Relaxed surfaces of NiMg3V4P16O48 (P2)

Miller indices refer to the conventional cell with roughly a = 11.8 Å, b = 8.3 Å, c = 10.2 Å, beta = 119.2°. A slab's termination, or an adsorbate's site, needn't be the most stable one. Unless it was free, the lattice is the bulk crystal's, which may come from another functional.

A (11-1) slab (6 Mg, 2 Ni, 96 O, 32 P and 8 V atoms, net moment 20 μB), relaxed in r2SCAN+U with the first 76 atoms held:
144
Lattice="11.2157 0 0 -3.9893 12.4829 0 0 0 29.4433" pbc="T T F"
Mg 7.603 2.274 11.572
Ni 0 8.528 11.587
O 1.875 0.14 11.733
O 5.483 6.39 11.729
O 6.622 4.146 11.982
O -0.972 10.383 11.991
O 1.017 4.314 12.154
O 4.629 10.538 12.153
O 5.871 1.549 12.534
O -1.734 7.796 12.525
O -0.032 1.457 12.594
O 3.573 7.696 12.601
P 5.189 0.223 12.746
P 8.804 6.465 12.726
V -0.805 3.379 12.815
V 4.795 3.376 12.818
V -2.802 9.621 12.817
V 2.802 9.619 12.819
P 0.804 0.29 12.903
P 4.414 6.532 12.902
O -1.566 5.305 13.031
O 3.729 5.208 13.109
O 2.042 11.544 13.052
O 7.34 11.45 13.107
O 8.583 2.458 13.48
O 0.972 8.708 13.477
O 2.973 2.608 13.667
O 6.586 8.851 13.651
O 4.122 0.37 13.922
O 7.736 6.61 13.901
Mg 1.995 4.486 14.066
Mg 5.608 10.723 14.061
O 1.677 0.515 14.224
O 5.293 6.758 14.221
O 8.787 0.041 14.344
O 1.172 6.286 14.344
P 3.003 1.355 14.511
P 6.621 7.598 14.493
P 8.611 1.47 14.622
P 0.999 7.716 14.619
O 0.261 3.449 14.669
O 3.876 9.689 14.67
O 5.556 3.36 14.756
O -2.042 9.623 14.756
O 7.279 1.64 15.483
O -0.327 7.896 15.484
O 9.722 1.938 15.678
O 2.114 8.185 15.67
P 6.401 2.92 15.872
O 2.817 4.547 15.887
O 6.795 7.703 15.946
P -1.199 9.181 15.873
O 6.418 10.789 15.883
O 3.153 1.456 15.966
P -0.425 3.086 15.959
P 3.186 9.329 15.958
O 7.469 4.068 16.156
O -0.133 10.331 16.159
O -1.304 4.368 16.341
O 2.312 10.613 16.34
O 0.417 2.648 17.079
O 4.021 8.883 17.08
O 5.723 2.561 17.169
P 8.584 4.539 17.207
O -1.881 8.812 17.164
P 0.987 10.798 17.208
P 2.99 4.649 17.339
P 6.594 10.895 17.335
O 8.41 5.968 17.484
O 0.836 12.231 17.481
O 4.316 5.487 17.621
O -3.29 11.73 17.607
Ni 3.989 1.542 17.784
Mg 7.603 7.771 17.769
O 1.875 5.637 17.93
O 5.483 11.888 17.926
O 0.991 3.595 7.373
O 4.574 9.839 7.383
O 1.17 1.044 7.816
O 4.79 7.286 7.795
P 0.983 2.461 8.279
Mg 5.164 5.532 8.27
P 4.585 8.694 8.276
Mg -2.439 11.771 8.283
O 3.875 4.183 8.51
O 7.481 10.425 8.51
O 8.991 4.019 8.589
O 1.361 10.21 8.6
O -0.321 2.403 9.244
O 3.281 8.605 9.243
O 2.121 2.621 9.469
O 5.724 8.858 9.464
P 9.917 3.608 9.63
P 2.3 9.806 9.632
P 3.134 3.788 9.75
O 6.411 5.306 9.696
P 6.739 10.025 9.747
O -1.179 11.548 9.699
O -0.26 4.797 10.006
O 3.342 10.991 10
O 2.231 5.082 10.113
O 5.828 11.317 10.107
O 3.974 3.39 10.908
O 7.575 9.631 10.909
O 9.303 3.194 10.977
P 0.9 5.264 10.97
O 1.706 9.413 10.998
P 4.496 11.479 10.962
O 8.253 0.445 11.19
P 6.597 5.413 11.154
O 0.706 6.715 11.209
P -0.996 11.648 11.158
O 7.926 6.235 11.408
O 0.328 12.475 11.422
O 3.024 3.375 18.186
O 6.637 9.623 18.18
O 8.614 3.517 18.296
O 1.034 9.777 18.297
O 2.297 0.779 18.768
O 5.913 7.002 18.796
V 6.979 2.58 18.928
P 5.245 5.638 18.942
V -0.586 8.842 18.929
P -2.347 11.888 18.913
V 1.115 2.594 18.981
V 4.722 8.833 18.984
O -1.422 10.74 19.046
O 7.667 0.7 19.079
O 6.158 4.482 19.081
O 0.053 6.937 19.052
P 0.894 5.712 19.217
P 4.515 11.955 19.224
O 0.188 4.412 19.336
O 3.808 10.656 19.343
O -0.403 1.625 19.903
O 3.196 7.869 19.905
O -3.307 11.853 20.14
O 4.269 5.608 20.156
O 1.836 5.846 20.476
O 5.474 12.077 20.473
P 10.809 0.431 20.811
P 3.185 6.678 20.817
O 11.022 0.49 22.242
O 3.39 6.743 22.25

A (001) slab (6 Mg, 2 Ni, 96 O, 32 P and 8 V atoms, net moment 20 μB), relaxed in r2SCAN+U with the first 90 atoms held:
144
Lattice="8.2839 0 0 0 11.8077 0 0 0 33.9581" pbc="T T F"
O 3.254 0.096 11.607
O 7.393 5.995 11.596
O 4.773 3.781 11.727
O 0.628 9.675 11.73
O 7.643 3.503 11.895
O 3.502 9.406 11.892
P 0.084 4.814 12.037
P 4.227 10.718 12.04
Mg 7.874 1.511 12.544
Mg 3.739 7.415 12.544
P 4.227 4.113 13.048
P 0.084 10.016 13.051
O 3.502 5.424 13.196
O 7.643 11.328 13.194
O 0.628 5.156 13.358
O 4.773 11.049 13.361
O 3.254 2.927 13.482
O 7.393 8.835 13.492
O 0.997 1.932 13.895
O 5.142 7.831 13.906
O 6.325 1.805 14.008
O 2.194 7.718 14.015
O 5.363 4.133 14.175
O 1.222 10.042 14.175
P 2.154 2.525 14.575
P 6.296 8.427 14.586
V 2.069 5.704 14.76
V 6.212 11.601 14.762
P 6.124 2.967 14.951
P 1.994 8.884 14.955
O 2.911 1.358 15.356
O 7.063 7.268 15.366
O 1.954 3.691 15.513
O 6.1 9.597 15.525
O 7.28 3.56 15.631
O 3.149 9.497 15.619
O 5.025 2.558 16.045
O 7.664 0.344 16.15
O 0.9 8.472 16.053
O 3.508 6.264 16.156
O 4.783 0.065 16.324
O 0.643 5.977 16.332
P 4.05 1.374 16.479
P 8.206 7.29 16.486
Mg 0.405 3.983 16.979
Ni 4.567 9.887 16.979
P 8.206 0.677 17.473
P 4.05 6.593 17.48
O 0.643 1.99 17.626
O 4.783 7.901 17.634
O 3.508 1.702 17.802
O 7.664 7.622 17.808
O 5.025 5.409 17.913
O 0.9 11.302 17.905
O 7.28 4.406 18.327
O 3.149 10.278 18.339
O 1.954 4.276 18.445
O 6.1 10.177 18.433
O 7.063 0.698 18.593
O 2.911 6.608 18.602
P 6.124 4.999 19.007
P 1.994 10.89 19.003
V 2.069 2.263 19.198
V 6.212 8.173 19.196
P 2.154 5.442 19.384
P 6.296 11.347 19.372
O 5.363 3.833 19.783
O 1.222 9.732 19.783
O 2.194 0.248 19.943
O 6.325 6.162 19.95
O 5.142 0.136 20.052
O 0.997 6.034 20.063
O 3.254 5.039 20.477
O 7.393 10.939 20.466
O 0.628 2.811 20.6
O 4.773 8.725 20.597
O 3.502 2.542 20.762
O 7.643 8.446 20.765
P 4.227 3.853 20.91
P 0.084 9.758 20.907
Mg 3.739 0.551 21.414
Mg 7.874 6.455 21.414
P 0.084 3.152 21.921
P 4.227 9.057 21.918
O 7.643 4.464 22.064
O 3.502 10.368 22.066
O 4.773 4.185 22.231
O 0.628 10.099 22.228
O 7.393 1.971 22.362
O 3.254 7.871 22.351
O 3.614 1.264 7.17
O 7.469 7.291 7.242
P 4.173 1.441 8.489
P 8.059 7.539 8.537
O 5.086 2.675 8.744
O 0.717 8.663 8.84
Ni 4.37 4.461 8.866
O 5.052 0.23 9.018
O 0.557 6.2 9.093
O 2.923 5.568 9.189
O 7.376 11.131 9.502
O 6.132 5.124 9.623
O 2.098 11.071 9.6
O 3.032 1.607 9.65
O 6.9 7.565 9.719
P 1.792 6.011 10.027
P 6.202 11.731 10.096
V 1.918 9.21 10.293
P 2.211 0.495 10.444
V 6.186 3.139 10.404
P 6.27 6.371 10.497
O 1.263 4.803 10.947
O 2.083 7.197 10.935
O 6.365 1.173 10.996
O 5.397 10.646 10.977
O 1.053 1.139 11.103
O 5.058 6.843 11.19
O 5.16 0.952 22.813
O 0.945 6.956 22.783
O 2.224 0.873 22.96
O 1.231 3.194 23.022
O 5.387 9.099 23.023
O 6.305 6.746 23.084
P 2.169 7.437 23.44
P 6.316 1.576 23.496
V 2.059 10.715 23.533
V 6.088 4.672 23.696
P 2.018 2.089 23.888
P 5.966 7.932 23.95
O 2.86 6.275 24.206
O 7.094 0.394 24.253
O 1.979 8.663 24.349
O 6.206 2.75 24.401
O 3.152 2.684 24.562
O 7.084 8.509 24.749
O 0.855 1.686 24.936
O 4.762 7.707 24.918
O 0.772 11.014 25.147
O 4.895 5.237 25.273
P 8.21 0.495 25.409
Mg 0.409 9.158 25.379
P 3.949 6.367 25.454
O 3.241 6.722 26.673
O 7.679 0.621 26.75

A (100) slab (3 Mg, 1 Ni, 48 O, 16 P and 4 V atoms, net moment 10 μB), relaxed in r2SCAN+U with the first 22 atoms held:
72
Lattice="8.2839 0 0 0 10.1546 0 0 0 25.9217" pbc="T T F"
O 0.9 2.908 11.166
O 7.393 7.964 11.16
O 7.063 1.722 11.884
O 1.222 6.781 11.882
P 8.206 2.711 12.41
O 4.783 4.012 12.435
P 0.084 7.775 12.407
O 3.502 9.084 12.438
O 7.664 4.028 12.764
O 0.628 9.095 12.751
V 2.069 0.431 12.955
V 6.212 5.509 12.958
O 3.508 1.923 13.145
O 4.773 7.001 13.158
O 0.643 1.937 13.482
P 4.05 3.24 13.503
O 7.643 7.011 13.483
P 4.227 8.316 13.511
O 2.911 4.228 14.035
O 5.363 9.31 14.042
O 5.025 3.042 14.748
O 3.254 8.117 14.758
O 7.503 1.981 7.188
O 0.788 6.818 7.405
V 1.566 8.512 7.94
O 0.638 10.139 7.904
O 7.59 4.753 7.96
P 8.246 1.309 8.227
P 8.209 5.998 8.344
O 1.195 2.18 8.835
O 7.109 7.097 8.879
O 7.41 0.985 9.571
O 0.851 5.808 9.681
O 2.196 7.98 9.839
O 3.143 3.049 10.037
O 6.009 3.072 10.003
O 5.154 8.108 10.017
P 1.963 2.183 10.207
P 6.311 7.211 10.231
P 6.285 1.683 10.456
Ni 4.567 4.334 10.48
P 1.963 6.594 10.468
Mg 3.818 9.488 10.534
O 5.166 0.724 10.615
O 2.206 0.767 10.733
O 3.174 5.786 10.67
O 6.067 5.843 10.83
O 1.915 0.08 15.096
O 6.344 5.174 15.185
O 7.306 0.146 15.292
O 1.026 5.225 15.323
Mg 0.43 1.603 15.441
Mg 7.951 6.598 15.385
P 2.149 4.268 15.472
P 6.092 9.487 15.463
P 6.096 3.758 15.706
P 2.166 8.865 15.684
O 1.871 2.884 15.923
O 7.269 2.881 15.852
O 1.005 7.973 15.893
O 6.32 8.099 16.088
O 4.972 0.117 16.243
O 3.281 4.978 16.344
O 2.96 8.97 17.041
O 5.335 3.759 17.082
P 4.048 10.077 17.578
P 4.101 4.629 17.691
O 3.414 1.161 17.959
O 4.784 5.941 18.047
V 5.702 7.573 17.992
O 4.917 9.267 18.522
O 3.344 3.944 18.712

A (110) slab (6 Mg, 2 Ni, 96 O, 32 P and 8 V atoms, net moment 20 μB), relaxed in r2SCAN+U with the first 62 atoms held:
144
Lattice="10.1546 0 0 4.4062 13.2288 0 0 0 28.1279" pbc="T T F"
O 4.028 5.1 11.837
O 11.295 11.731 11.833
O 2.908 2.902 12.021
P 2.711 4.484 12.039
O 10.177 9.532 12.012
P 9.979 11.113 12.032
P 7.775 4.38 12.163
O 5.188 7.746 12.245
P 4.903 10.996 12.164
O 8.051 1.128 12.257
P 2.15 1.52 12.315
O 7.011 5.673 12.271
P 9.421 8.15 12.312
O 4.135 12.287 12.271
P 3.798 8.305 12.436
P 6.662 1.69 12.452
O 6.781 3.258 12.721
O 3.908 9.871 12.717
O 0.762 1.832 12.822
O 9.095 4.309 12.802
O 8.031 8.458 12.816
O 6.218 10.929 12.812
O 3.028 0.632 13.083
O 10.303 7.28 13.096
O 1.937 4.869 13.272
O 9.207 11.487 13.272
O 5.784 1.132 13.485
O 2.915 7.727 13.455
Mg 9.484 0.513 13.744
Mg 6.609 7.131 13.739
V 10.586 3.565 14.053
V 7.71 10.184 14.059
Mg 11.687 6.621 14.374
Ni 8.812 13.223 14.389
O 12.498 12.629 14.65
O 5.225 6.024 14.654
O 9.084 2.265 14.847
O 6.207 8.879 14.846
O 7.994 6.476 15.017
O 5.127 13.097 15.025
O 1.923 2.812 15.295
O 10.264 5.293 15.295
O 9.191 9.427 15.312
O 7.401 11.909 15.3
O 4.228 3.88 15.386
O 11.497 10.489 15.395
P 4.343 5.445 15.672
P 11.614 12.054 15.668
O 4.012 1.46 15.844
P 8.876 5.607 15.802
O 11.282 8.075 15.847
P 6.011 12.226 15.806
P 3.24 2.751 15.941
O 2.955 6.008 15.869
O 10.224 12.617 15.869
P 10.508 9.362 15.957
P 8.316 2.648 16.084
O 8.117 4.228 16.107
P 5.444 9.264 16.085
O 5.255 10.846 16.105
O 7.001 2.03 16.289
O 4.124 8.655 16.293
O 5.131 11.223 8.118
O 8.147 4.613 8.236
Mg 9.609 5.812 8.174
O 1.412 1 8.362
O 11.257 4.945 8.419
O 9.011 7.626 8.381
V 11.73 10.165 8.366
O 9.889 10.649 8.559
O 5.023 1.362 8.7
O 12.215 8.267 8.745
Mg 3.25 0.796 8.791
O 7.781 12.016 8.813
O 7.247 2.438 8.958
O 2.946 3.224 9.049
O 4.426 8.998 9.035
P 4.449 10.592 9.229
P 7.247 4.002 9.261
P 1.726 3.976 9.378
O 3.908 6.592 9.403
P 8.658 10.964 9.355
O 11.402 13.221 9.419
P 6.276 1.288 9.483
O 5.884 4.521 9.487
P 3.325 7.94 9.507
O 13.142 10.989 9.547
P 8.216 7.991 9.606
O 7.925 9.57 9.636
P 0.765 1.348 9.655
O 10.713 2.914 9.788
O 6.933 7.314 9.83
O 9.656 0.708 9.993
O 8.063 4.029 10.642
O 5.198 10.697 10.63
O 1.965 0.985 10.777
O 1.777 4.771 10.776
V 5.472 6.133 10.781
O 9.261 7.642 10.799
O 9.005 11.439 10.826
V 12.767 12.71 10.867
O 5.93 1.673 11.009
O 3.017 8.324 11.031
O 5.14 5.439 17.059
O 12.35 12.032 17.097
V 5.55 1.051 17.243
O 9.264 2.303 17.295
O 9.063 6.102 17.313
V 2.662 7.626 17.31
O 6.2 12.809 17.306
O 6.358 9.005 17.361
O 2.975 3.112 17.455
O 10.212 9.709 17.462
O 8.655 13.093 18.059
O 11.398 6.433 18.269
O 7.597 10.895 18.29
O 5.229 2.661 18.403
O 10.422 4.149 18.41
P 7.39 12.456 18.431
P 10.134 5.721 18.462
O 6.85 0.462 18.635
P 4.846 5.828 18.585
O 12.404 9.209 18.551
P 11.987 12.4 18.633
O 4.119 7.112 18.662
P 6.416 9.857 18.746
P 9.612 2.786 18.769
P 3.847 3.086 18.841
P 11.024 9.672 18.858
O 5.201 10.667 18.989
O 3.924 4.678 19.134
O 11.036 11.248 19.163
O 10.431 1.698 19.329
O 6.173 5.787 19.287
O 13.233 12.373 19.423
Mg 4.88 12.862 19.379
O 8.393 3.222 19.531
O 9.338 6.006 19.737
O 6.76 12.824 19.72
Ni 8.543 7.894 19.783
O 6.957 8.947 19.786
O 3.107 2.458 19.916
O 10.182 9.012 19.875
V 7.664 4.933 20.162
